Relaxed structures: In0.1875Ga0.8125N/GaN on In0.1875Ga0.8125N(0001)

Each layer is strained to the substrate's lattice, and an alloy is one quasirandom cell.

A superlattice of the two layers (Ga42In6N48), relaxed in r2SCAN:
96
Lattice="6.5 0 0 -3.25 5.6292 0 0 0 31.2538" pbc="T T T"
N 1.613 0.829 0.563
N 4.887 0.829 0.563
N 0 3.853 0.628
N 3.25 3.864 0.666
In 3.25 1.856 1.327
Ga -1.607 4.709 1.296
Ga 1.607 4.709 1.296
In 0 1.875 1.367
N -1.524 4.758 3.27
N 1.524 4.758 3.27
N 3.25 1.767 3.453
N 0 1.876 3.513
Ga 0 3.787 4.005
In 3.25 3.788 4.008
Ga 1.636 0.918 4.058
Ga 4.864 0.918 4.058
N 1.627 0.924 6.019
N 4.873 0.924 6.019
N 0 3.765 5.976
N 3.25 3.755 6.133
Ga 0 1.883 6.605
Ga 3.25 1.867 6.653
Ga -1.613 4.687 6.653
Ga 1.613 4.687 6.653
N 0 1.889 8.571
N 3.25 1.88 8.612
N -1.618 4.681 8.589
N 1.618 4.681 8.589
Ga 1.618 0.925 9.174
Ga 4.883 0.925 9.174
Ga 0 3.763 9.213
Ga 3.25 3.772 9.212
N 1.61 0.83 11.088
N 4.89 0.83 11.088
N 0 3.85 11.159
N 3.25 3.865 11.184
In 3.25 1.859 11.847
Ga -1.609 4.708 11.819
Ga 1.609 4.708 11.819
In 0 1.875 11.899
N -1.525 4.756 13.794
N 1.525 4.756 13.794
N 3.25 1.768 13.973
N 0 1.877 14.041
Ga 0 3.788 14.528
In 3.25 3.787 14.537
Ga 1.636 0.916 14.575
Ga 4.864 0.916 14.575
N 1.627 0.922 16.532
N 4.873 0.922 16.532
N 0 3.766 16.504
N 3.25 3.755 16.665
Ga 0 1.878 17.117
Ga 3.25 1.858 17.162
Ga -1.612 4.691 17.18
Ga 1.612 4.691 17.18
N 0 1.878 19.081
N 3.25 1.866 19.11
N -1.616 4.691 19.121
N 1.616 4.691 19.121
Ga 1.622 0.94 19.711
Ga 4.878 0.94 19.711
Ga 0 3.746 19.72
Ga 3.25 3.749 19.702
N 1.622 0.939 21.659
N 4.878 0.939 21.659
N 0 3.748 21.665
N 3.25 3.751 21.655
Ga 0 1.874 22.269
Ga 3.25 1.876 22.26
Ga -1.626 4.691 22.261
Ga 1.626 4.691 22.261
N 0 1.874 24.216
N 3.25 1.875 24.209
N -1.626 4.692 24.21
N 1.626 4.692 24.21
Ga 1.626 0.939 24.819
Ga 4.874 0.939 24.819
Ga 0 3.753 24.81
Ga 3.25 3.751 24.811
N 1.627 0.939 26.771
N 4.873 0.939 26.771
N 0 3.753 26.757
N 3.25 3.751 26.757
Ga 0 1.882 27.371
Ga 3.25 1.883 27.382
Ga -1.626 4.685 27.361
Ga 1.626 4.685 27.361
N 0 1.887 29.323
N 3.25 1.889 29.339
N -1.627 4.68 29.304
N 1.627 4.68 29.304
Ga 1.62 0.923 29.903
Ga 4.88 0.923 29.902
Ga 0 3.768 29.932
Ga 3.25 3.774 29.95

A superlattice of the two layers (Ga44In4N48), relaxed in r2SCAN:
96
Lattice="6.5 0 0 -3.25 5.6292 0 0 0 31.2538" pbc="T T T"
N 3.25 1.762 0.669
N 0 1.875 0.728
N -1.526 4.75 0.668
N 1.526 4.75 0.668
Ga 1.635 0.933 1.348
Ga 4.865 0.933 1.348
Ga 0 3.763 1.341
In 3.25 3.752 1.345
N 1.628 0.938 3.326
N 4.872 0.938 3.326
N 0 3.754 3.313
N 3.25 3.751 3.471
Ga 0 1.88 3.946
Ga 3.25 1.867 3.993
Ga -1.612 4.693 3.974
Ga 1.613 4.693 3.974
N 0 1.886 5.915
N -1.617 4.686 5.922
N 1.617 4.686 5.922
N 3.25 1.878 5.955
Ga 1.619 0.924 6.524
Ga 4.882 0.924 6.525
Ga 0 3.764 6.554
Ga 3.25 3.774 6.552
N 1.612 0.833 8.445
N 4.888 0.833 8.445
N 0 3.851 8.509
N 3.25 3.866 8.534
In 3.25 1.863 9.214
Ga -1.609 4.71 9.178
Ga 1.609 4.71 9.177
In 0 1.876 9.261
N -1.527 4.756 11.165
N 1.527 4.756 11.165
N 3.25 1.769 11.349
N 0 1.877 11.413
Ga 0 3.788 11.909
In 3.25 3.788 11.924
Ga 1.636 0.916 11.957
Ga 4.864 0.916 11.957
N 1.626 0.922 13.927
N 4.874 0.922 13.927
N 0 3.766 13.896
N 3.25 3.756 14.059
Ga 0 1.878 14.523
Ga 3.25 1.859 14.566
Ga -1.611 4.692 14.585
Ga 1.611 4.692 14.585
N 0 1.878 16.497
N 3.25 1.866 16.525
N -1.616 4.692 16.536
N 1.616 4.692 16.536
Ga 1.622 0.94 17.137
Ga 4.878 0.94 17.136
Ga 0 3.747 17.146
Ga 3.25 3.749 17.125
N 1.622 0.939 19.094
N 4.877 0.939 19.094
N 0 3.749 19.1
N 3.25 3.751 19.087
Ga 0 1.875 19.713
Ga 3.25 1.877 19.704
Ga -1.627 4.69 19.705
Ga 1.627 4.69 19.705
N 0 1.875 21.669
N 3.25 1.876 21.663
N -1.626 4.69 21.663
N 1.625 4.69 21.663
Ga 1.626 0.937 22.278
Ga 4.874 0.937 22.278
Ga 0 3.754 22.276
Ga 3.25 3.752 22.276
N 1.627 0.937 24.235
N 4.873 0.937 24.235
N 0 3.754 24.235
N 3.25 3.752 24.234
Ga 0 1.876 24.842
Ga 3.25 1.878 24.85
Ga -1.626 4.69 24.85
Ga 1.626 4.69 24.85
N 0 1.876 26.795
N 3.25 1.878 26.809
N -1.627 4.689 26.809
N 1.627 4.689 26.809
Ga 1.621 0.941 27.412
Ga 4.879 0.941 27.412
Ga 0 3.747 27.413
Ga 3.25 3.752 27.433
N 1.617 0.942 29.365
N 4.883 0.942 29.365
N 0 3.743 29.366
N 3.25 3.753 29.403
Ga 0 1.875 30.007
Ga 3.25 1.853 29.98
Ga -1.606 4.702 29.978
Ga 1.606 4.702 29.978
